Relaxed structures from a DFT study of Rh on Si's site at the Lomer edge dislocation in Si (Fd-3m)

They can include metastable forms and reference structures, such as a clean host or a free molecule. Learned potentials proposed many of the starting structures, and made any amorphous part.

The defect in the dipole's cell (RhSi559, charge -1), relaxed in r2SCAN:
560
Lattice="19.118 -19.3038 -1.9265 19.1181 19.3038 1.9234 0 0 15.3992" pbc="T T T"
Si 19.195 -17.247 -0.002
Si 21.213 -15.864 -0.002
Si 17.384 -15.841 -0.003
Si 15.895 -11.676 -0.001
Si 19.628 -11.735 -0.002
Si 23.469 -11.728 -0.002
Si 12.123 -11.561 -0.002
Si 25.449 -10.363 -0.002
Si 14.047 -10.295 -0.001
Si 17.784 -10.312 -0.001
Si 21.552 -10.339 -0.002
Si 8.275 -6.474 0
Si 12.116 -6.474 -0.001
Si 15.831 -6.306 -0.001
Si 19.543 -6.177 -0.002
Si 23.408 -6.149 -0.002
Si 27.362 -6.028 -0.002
Si 31.284 -6.045 -0.002
Si 10.195 -5.239 -0.001
Si 6.492 -5.024 0
Si 13.899 -5.024 -0.001
Si 17.583 -4.809 -0.002
Si 21.407 -4.784 -0.002
Si 25.303 -4.724 -0.002
Si 33.343 -4.741 -0.002
Si 29.338 -4.58 -0.002
Si 9.004 -1.245 -0.001
Si 11.386 -1.246 0
Si 5.411 -0.765 0
Si 14.978 -0.762 -0.001
Si 1.54 -0.708 0
Si 18.856 -0.687 -0.001
Si 26.716 -0.696 -0.003
Si 35.904 -0.666 -0.003
Si 22.836 -0.474 -0.002
Si 31.96 -0.549 -0.003
Si 23.996 2.077 1.742
Si 18.847 -18.591 1.923
Si 17.576 -14.484 1.922
Si 21.393 -14.493 1.923
Si 19.528 -13.104 1.923
Si 23.394 -13.131 1.923
Si 15.823 -12.99 1.924
Si 10.193 -9.016 1.925
Si 14.05 -9.01 1.924
Si 17.788 -8.974 1.923
Si 21.556 -8.946 1.922
Si 25.452 -8.926 1.922
Si 29.314 -8.926 1.923
Si 8.262 -7.75 1.925
Si 12.124 -7.749 1.925
Si 15.894 -7.62 1.924
Si 23.473 -7.557 1.92
Si 19.633 -7.549 1.921
Si 27.381 -7.478 1.922
Si 10.196 -3.993 1.925
Si 6.585 -3.723 1.925
Si 13.808 -3.722 1.925
Si 17.4 -3.449 1.921
Si 21.253 -3.381 1.899
Si 25.2 -3.321 1.921
Si 33.473 -3.343 1.924
Si 29.358 -3.148 1.949
Si 8.507 -2.479 1.924
Si 11.885 -2.479 1.925
Si 4.988 -2.099 1.925
Si 15.405 -2.097 1.923
Si 19.208 -2.037 1.916
Si 23.111 -1.953 1.885
Si 35.575 -2.021 1.923
Si 27.154 -1.945 1.921
Si 31.58 -1.904 1.925
Si 7.936 1.896 1.924
Si 12.443 1.896 1.924
Si 3.935 2.023 1.925
Si 16.439 2.027 1.924
Si 20.285 2.078 1.917
Si 34.514 2.1 1.92
Si 27.6 2.44 1.888
Si 30.992 2.479 1.917
Si 10.189 3.111 1.924
Si 6.041 3.345 1.924
Si 14.335 3.345 1.924
Si 18.272 3.447 1.927
Si 22.086 3.496 1.924
Si 25.652 3.662 1.88
Si 32.915 3.722 1.923
Si 29.281 3.97 1.912
Si 8.256 7.487 1.924
Si 12.129 7.484 1.925
Si 16.034 7.572 1.925
Si 19.869 7.573 1.928
Si 23.61 7.621 1.922
Si 27.377 7.741 1.923
Si 10.194 8.928 1.925
Si 14.057 8.934 1.925
Si 17.949 8.963 1.927
Si 21.722 8.985 1.924
Si 25.454 9.007 1.924
Si 29.309 9.007 1.924
Si 23.682 12.992 1.923
Si 16.114 13.137 1.925
Si 19.978 13.108 1.924
Si 18.116 14.497 1.924
Si 21.93 14.487 1.924
Si 24.524 0.785 3.746
Si 19.196 -17.247 3.848
Si 21.213 -15.864 3.848
Si 17.386 -15.84 3.848
Si 15.894 -11.677 3.849
Si 19.628 -11.735 3.847
Si 23.468 -11.727 3.847
Si 12.12 -11.565 3.845
Si 25.448 -10.363 3.847
Si 14.044 -10.297 3.847
Si 17.783 -10.312 3.848
Si 21.551 -10.338 3.847
Si 15.831 -6.306 3.848
Si 19.548 -6.169 3.838
Si 23.404 -6.153 3.844
Si 27.359 -6.034 3.849
Si 10.195 -5.24 3.849
Si 6.492 -5.025 3.85
Si 13.899 -5.025 3.85
Si 17.583 -4.808 3.845
Si 21.414 -4.77 3.829
Si 25.298 -4.73 3.839
Si 33.342 -4.741 3.849
Si 9.004 -1.244 3.849
Si 11.386 -1.245 3.849
Si 5.41 -0.765 3.85
Si 14.978 -0.763 3.848
Si 1.539 -0.708 3.85
Si 18.854 -0.699 3.844
Si 22.73 -0.655 3.837
Si 35.902 -0.665 3.847
Si 26.668 -0.556 3.805
Si 31.958 -0.543 3.845
Si 7.545 0.545 3.849
Si 12.841 0.545 3.848
Si 3.603 0.669 3.85
Si 16.784 0.672 3.846
Si 20.66 0.725 3.836
Si 34.092 0.767 3.846
Si 28.111 1.242 3.834
Si 30.495 1.244 3.842
Si 10.191 4.574 3.849
Si 6.167 4.744 3.849
Si 14.214 4.742 3.85
Si 25.589 4.982 3.817
Si 33.013 5.024 3.847
Si 29.301 5.222 3.836
Si 8.229 6.038 3.849
Si 12.153 6.036 3.85
Si 23.679 6.3 3.841
Si 27.371 6.444 3.833
Si 31.221 6.463 3.843
Si 21.724 10.319 3.849
Si 25.457 10.291 3.848
Si 19.88 11.741 3.85
Si 23.614 11.68 3.849
Si 22.12 15.843 3.849
Si 18.297 15.868 3.849
Si 20.312 17.251 3.848
Si 8.275 -6.475 3.85
Si 12.115 -6.476 3.851
Si 31.289 -6.053 3.859
Si 29.341 -4.598 3.86
Si 18.102 4.814 3.851
Si 21.908 4.83 3.853
Si 16.104 6.171 3.851
Si 19.963 6.207 3.854
Si 14.06 10.367 3.851
Si 17.954 10.35 3.852
Si 16.038 11.736 3.851
Si 12.138 11.816 3.851
Si 24.105 2.089 5.733
Si 18.847 -18.591 5.773
Si 17.577 -14.483 5.773
Si 21.393 -14.492 5.773
Si 19.529 -13.102 5.773
Si 23.394 -13.131 5.772
Si 15.824 -12.99 5.775
Si 10.186 -9.029 5.774
Si 14.048 -9.012 5.773
Si 17.79 -8.97 5.77
Si 21.553 -8.945 5.771
Si 25.449 -8.927 5.772
Si 29.314 -8.926 5.774
Si 8.262 -7.752 5.774
Si 12.119 -7.757 5.774
Si 15.892 -7.621 5.772
Si 23.471 -7.557 5.77
Si 19.635 -7.543 5.766
Si 27.378 -7.479 5.773
Si 10.194 -3.993 5.774
Si 6.584 -3.722 5.774
Si 13.807 -3.721 5.774
Si 17.394 -3.453 5.772
Si 21.225 -3.42 5.768
Si 25.167 -3.336 5.767
Si 33.462 -3.34 5.772
Si 29.314 -3.112 5.768
Si 8.506 -2.478 5.774
Si 11.884 -2.479 5.774
Si 4.987 -2.099 5.775
Si 15.403 -2.097 5.772
Si 19.202 -2.044 5.77
Si 23.065 -2.004 5.766
Si 35.568 -2.018 5.772
Si 27.054 -1.882 5.757
Si 31.566 -1.894 5.771
Si 7.937 1.896 5.774
Si 12.448 1.895 5.774
Si 3.936 2.023 5.774
Si 16.451 2.023 5.773
Si 20.31 2.056 5.769
Si 34.517 2.101 5.771
Si 27.617 2.471 5.765
Si 30.996 2.475 5.769
Si 10.192 3.111 5.774
Si 6.042 3.345 5.774
Si 14.343 3.343 5.774
Si 18.292 3.439 5.773
Si 22.121 3.461 5.766
Si 25.695 3.716 5.765
Si 32.918 3.722 5.772
Si 29.305 3.987 5.769
Si 8.256 7.487 5.774
Si 12.129 7.484 5.775
Si 16.035 7.571 5.776
Si 19.874 7.567 5.779
Si 23.615 7.614 5.769
Si 27.369 7.724 5.763
Si 10.194 8.928 5.775
Si 14.058 8.934 5.776
Si 17.952 8.96 5.778
Si 21.726 8.979 5.772
Si 25.456 9.003 5.772
Si 29.301 8.996 5.768
Si 23.683 12.992 5.774
Si 16.114 13.138 5.776
Si 19.979 13.108 5.775
Si 18.116 14.497 5.775
Si 21.931 14.487 5.774
Si 19.196 -17.247 7.698
Si 21.213 -15.864 7.698
Si 17.386 -15.84 7.698
Si 15.897 -11.672 7.698
Si 19.628 -11.734 7.698
Si 23.467 -11.727 7.697
Si 12.121 -11.564 7.702
Si 25.447 -10.363 7.697
Si 14.045 -10.296 7.7
Si 17.787 -10.306 7.698
Si 21.55 -10.337 7.697
Si 8.274 -6.475 7.699
Si 12.114 -6.476 7.696
Si 15.829 -6.307 7.698
Si 19.538 -6.182 7.698
Si 23.4 -6.156 7.697
Si 27.352 -6.03 7.697
Si 31.276 -6.035 7.697
Si 10.194 -5.24 7.698
Si 6.492 -5.024 7.699
Si 13.897 -5.025 7.697
Si 17.58 -4.81 7.697
Si 21.401 -4.791 7.698
Si 25.292 -4.729 7.697
Si 33.337 -4.737 7.697
Si 29.315 -4.567 7.697
Si 9.004 -1.244 7.699
Si 11.386 -1.245 7.699
Si 5.41 -0.765 7.699
Si 14.979 -0.764 7.698
Si 1.539 -0.708 7.699
Si 18.853 -0.705 7.698
Si 22.727 -0.661 7.698
Si 35.901 -0.665 7.697
Si 26.663 -0.547 7.697
Si 31.957 -0.544 7.697
Si 7.545 0.545 7.699
Si 12.842 0.545 7.699
Si 3.603 0.669 7.699
Si 16.786 0.67 7.698
Si 20.661 0.717 7.698
Si 24.53 0.773 7.698
Si 34.092 0.768 7.697
Si 28.115 1.246 7.697
Si 30.498 1.246 7.698
Si 10.192 4.573 7.699
Si 6.168 4.744 7.699
Si 14.218 4.74 7.699
Si 18.113 4.806 7.698
Si 21.931 4.809 7.698
Si 25.601 5.01 7.698
Si 33.014 5.023 7.698
Si 29.308 5.23 7.698
Si 8.23 6.038 7.699
Si 12.155 6.035 7.699
Si 16.111 6.165 7.698
Si 19.978 6.193 7.698
Si 23.68 6.306 7.698
Si 27.384 6.461 7.698
Si 31.227 6.468 7.697
Si 21.727 10.314 7.698
Si 25.458 10.286 7.698
Si 14.062 10.364 7.704
Si 17.954 10.352 7.7
Si 16.038 11.736 7.7
Si 19.883 11.738 7.699
Si 23.616 11.677 7.698
Si 12.14 11.811 7.706
Si 22.118 15.844 7.698
Si 18.291 15.87 7.699
Si 20.309 17.252 7.698
Si 18.847 -18.592 9.623
Si 17.576 -14.483 9.624
Si 21.392 -14.492 9.623
Si 19.528 -13.103 9.623
Si 23.393 -13.131 9.622
Si 15.824 -12.988 9.622
Si 10.193 -9.016 9.623
Si 14.051 -9.009 9.624
Si 17.791 -8.97 9.626
Si 21.554 -8.945 9.623
Si 25.45 -8.927 9.622
Si 29.314 -8.926 9.62
Si 8.262 -7.75 9.624
Si 12.125 -7.749 9.622
Si 15.895 -7.619 9.624
Si 23.471 -7.557 9.624
Si 19.636 -7.543 9.629
Si 27.378 -7.479 9.622
Si 10.195 -3.994 9.623
Si 6.584 -3.723 9.624
Si 13.806 -3.723 9.623
Si 17.394 -3.454 9.624
Si 21.225 -3.421 9.627
Si 25.168 -3.336 9.627
Si 33.463 -3.34 9.623
Si 29.314 -3.112 9.626
Si 8.506 -2.478 9.623
Si 11.883 -2.479 9.624
Si 4.987 -2.099 9.624
Si 15.402 -2.098 9.623
Si 19.202 -2.044 9.626
Si 23.065 -2.004 9.63
Si 35.569 -2.019 9.622
Si 27.055 -1.882 9.638
Si 31.566 -1.894 9.624
Si 7.937 1.896 9.624
Si 12.448 1.895 9.624
Si 3.936 2.023 9.624
Si 16.451 2.023 9.624
Si 20.31 2.056 9.627
Si 34.518 2.101 9.622
Si 27.617 2.47 9.63
Si 30.996 2.474 9.627
Si 10.192 3.111 9.624
Si 6.042 3.345 9.624
Si 14.343 3.342 9.624
Si 18.292 3.439 9.625
Si 22.121 3.461 9.631
Si 25.695 3.715 9.631
Si 32.918 3.722 9.623
Si 29.305 3.987 9.626
Si 8.255 7.486 9.624
Si 12.13 7.482 9.623
Si 16.038 7.567 9.622
Si 19.875 7.566 9.619
Si 23.615 7.614 9.627
Si 27.37 7.724 9.633
Si 10.194 8.927 9.623
Si 14.062 8.927 9.623
Si 17.953 8.959 9.621
Si 21.726 8.979 9.624
Si 25.457 9.003 9.624
Si 29.302 8.997 9.627
Si 23.682 12.992 9.622
Si 16.11 13.14 9.623
Si 19.977 13.109 9.622
Si 18.113 14.498 9.623
Si 21.929 14.487 9.623
Si 24.105 2.089 9.663
Si 19.195 -17.247 11.548
Si 21.213 -15.864 11.547
Si 17.384 -15.841 11.548
Si 15.895 -11.676 11.548
Si 19.628 -11.734 11.548
Si 23.468 -11.727 11.547
Si 12.123 -11.56 11.549
Si 25.448 -10.363 11.548
Si 14.047 -10.294 11.548
Si 17.784 -10.312 11.549
Si 21.551 -10.338 11.548
Si 8.275 -6.474 11.549
Si 12.116 -6.474 11.548
Si 15.832 -6.305 11.549
Si 31.29 -6.053 11.535
Si 27.359 -6.034 11.546
Si 10.195 -5.239 11.549
Si 6.492 -5.024 11.549
Si 13.9 -5.023 11.549
Si 33.342 -4.742 11.545
Si 29.341 -4.599 11.535
Si 9.004 -1.245 11.548
Si 11.386 -1.245 11.549
Si 5.41 -0.765 11.549
Si 14.978 -0.764 11.548
Si 1.539 -0.708 11.549
Si 35.902 -0.665 11.547
Si 31.959 -0.543 11.549
Si 7.545 0.544 11.549
Si 12.841 0.545 11.549
Si 3.603 0.669 11.549
Si 34.093 0.767 11.547
Si 10.19 4.573 11.549
Si 6.167 4.744 11.549
Si 14.214 4.741 11.549
Si 18.103 4.812 11.547
Si 21.909 4.829 11.544
Si 33.015 5.026 11.547
Si 8.229 6.038 11.549
Si 12.153 6.035 11.548
Si 16.105 6.169 11.547
Si 19.963 6.206 11.543
Si 21.724 10.319 11.547
Si 25.457 10.291 11.547
Si 14.062 10.363 11.543
Si 17.954 10.35 11.545
Si 16.038 11.735 11.546
Si 19.88 11.741 11.547
Si 23.614 11.68 11.547
Si 12.14 11.811 11.541
Si 22.118 15.844 11.548
Si 18.292 15.869 11.548
Si 20.309 17.251 11.548
Si 19.549 -6.169 11.557
Si 23.404 -6.153 11.55
Si 17.584 -4.808 11.551
Si 21.415 -4.77 11.566
Si 25.298 -4.73 11.555
Si 18.854 -0.7 11.552
Si 22.73 -0.655 11.559
Si 26.668 -0.557 11.589
Si 16.784 0.672 11.55
Si 20.66 0.724 11.56
Si 28.111 1.242 11.56
Si 30.495 1.243 11.554
Si 25.59 4.981 11.579
Si 29.302 5.223 11.559
Si 23.679 6.3 11.555
Si 27.372 6.444 11.562
Si 31.221 6.463 11.551
Si 24.525 0.784 11.65
Si 29.358 -3.148 13.445
Si 18.848 -18.592 13.473
Si 17.576 -14.484 13.473
Si 21.393 -14.493 13.472
Si 19.529 -13.104 13.472
Si 23.394 -13.131 13.472
Si 15.823 -12.99 13.473
Si 10.192 -9.017 13.474
Si 14.05 -9.009 13.473
Si 17.789 -8.974 13.473
Si 21.556 -8.946 13.473
Si 25.452 -8.926 13.472
Si 29.314 -8.926 13.472
Si 8.262 -7.75 13.474
Si 12.124 -7.75 13.473
Si 15.894 -7.62 13.474
Si 23.473 -7.557 13.474
Si 19.633 -7.549 13.475
Si 27.381 -7.478 13.473
Si 10.196 -3.993 13.474
Si 6.585 -3.723 13.474
Si 13.809 -3.721 13.474
Si 17.4 -3.449 13.475
Si 21.253 -3.381 13.496
Si 25.2 -3.321 13.474
Si 33.474 -3.344 13.471
Si 8.507 -2.478 13.473
Si 11.885 -2.479 13.474
Si 4.988 -2.099 13.474
Si 15.406 -2.096 13.474
Si 19.208 -2.037 13.481
Si 23.111 -1.953 13.511
Si 35.575 -2.022 13.471
Si 27.155 -1.946 13.473
Si 31.58 -1.904 13.47
Si 7.936 1.896 13.474
Si 12.443 1.895 13.474
Si 3.935 2.023 13.474
Si 16.439 2.027 13.474
Si 20.286 2.078 13.479
Si 34.514 2.1 13.473
Si 27.6 2.44 13.507
Si 30.993 2.479 13.478
Si 10.189 3.111 13.473
Si 6.041 3.344 13.473
Si 14.335 3.344 13.474
Si 18.273 3.446 13.471
Si 22.087 3.495 13.473
Si 25.653 3.662 13.516
Si 32.916 3.723 13.47
Si 29.281 3.97 13.482
Si 8.255 7.487 13.473
Si 12.128 7.484 13.473
Si 16.034 7.571 13.472
Si 19.869 7.573 13.469
Si 23.61 7.621 13.474
Si 27.377 7.741 13.472
Si 10.194 8.928 13.473
Si 14.057 8.934 13.472
Si 17.949 8.963 13.471
Si 21.722 8.984 13.472
Si 25.454 9.007 13.472
Si 29.308 9.007 13.471
Si 23.682 12.992 13.472
Si 16.114 13.136 13.472
Si 19.978 13.108 13.473
Si 18.115 14.497 13.473
Si 21.93 14.487 13.473
Si 23.998 2.076 13.654
Si 7.545 0.544 15.399
Si 12.841 0.546 15.398
Si 3.603 0.669 15.399
Si 16.783 0.675 15.398
Si 20.665 0.737 15.398
Rh 24.706 0.753 15.399
Si 34.092 0.762 15.396
Si 28.109 1.153 15.397
Si 30.5 1.24 15.397
Si 10.19 4.573 15.398
Si 6.167 4.744 15.398
Si 14.211 4.743 15.399
Si 18.099 4.816 15.398
Si 21.894 4.844 15.398
Si 25.604 5.024 15.398
Si 33.014 5.024 15.397
Si 29.304 5.231 15.397
Si 8.229 6.038 15.398
Si 12.151 6.037 15.398
Si 16.102 6.171 15.399
Si 19.955 6.217 15.398
Si 23.672 6.308 15.397
Si 27.386 6.47 15.397
Si 31.225 6.466 15.397
Si 21.724 10.319 15.398
Si 25.456 10.291 15.398
Si 14.06 10.367 15.398
Si 17.954 10.35 15.398
Si 16.038 11.736 15.398
Si 19.88 11.741 15.398
Si 23.614 11.68 15.397
Si 12.138 11.816 15.397
Si 22.12 15.843 15.398
Si 18.296 15.868 15.398
Si 20.312 17.251 15.398
